Trigonal Sc4C3P from first principles

This crystal was built from Zr4C3P (R-3m; itself a constructed crystal) by replacing Zr by Sc.

r2SCAN: meta-GGA DFT (our DFT code), gave the structure
PBEsol: plane-wave DFT (our DFT code), relaxed for itself
PET-OMat-S: machine-learned potential, relaxed for itself
TM: meta-GGA DFT (VASP), relaxed for itself

Computing times, on virtual CPUs of a shared AMD EPYC server
Method | k-points | One run
r2SCAN (our DFT code) | 12×12×12 | 1.7 min on 1 CPU
PBEsol (our DFT code) | 12×12×12 | 59 s on 1 CPU
TM (VASP) | 12×12×12 | not given
r2SCAN+SOC (our DFT code) | 12×12×12 | 1.7 min on 2 CPUs
PET-OMat-S | n/a | under 1 s on 1 CPU
One run is the wall time to compute the 8-atom cell from scratch, at fixed geometry with those k-points, plus any analysis of its bands, orbitals and charges, which differs between methods.

The formation energy's elemental references include diamond-cubic C and orthorhombic P. TM is Tao and Mo's meta-GGA, which comes from an expansion of the density matrix. The density of states is a broadened average over interpolated bands, and can be 20% or more from the value at the Fermi level itself.

Property | r2SCAN | PBEsol | PET-OMat-S | TM
Formation energy (eV/atom) | −0.652 | −0.529 | −0.517 | −0.543
Volume per atom (Å³) | 14.20 | 13.76 | 14.21 | 14.06
Bulk modulus (GPa) | 135 | 137 | 124 | n/a
Density of states at E_F (states/eV per atom) | 0.55 | 0.58 | n/a | 0.61
Shear modulus (GPa) | 66 | 66 | 59 | n/a
Debye temperature from elasticity (K) | 588 | 585 | 557 | n/a
Highest phonon at Γ (cm⁻¹) | n/a | 532 | 518 | n/a

It has no band gap in r2SCAN, and the states at the Fermi level are mainly C p and Sc d.

At 0 K, PBEsol finds no imaginary vibration at the zone centre.

The crystal is trigonal (R-3m). Its primitive cell in extended XYZ format, in Å:
8
Lattice="-3.3202 0 0 1.6601 -2.8754 0 1.6601 0.9585 11.8959" pbc="T T T"
C 0 0 0
C 0 0 9.125
C 0 -1.917 2.77
P 1.66 -0.958 5.948
Sc 0 0 3.969
Sc 0 -1.917 7.927
Sc -1.66 -0.958 1.385
Sc 1.66 -0.958 10.511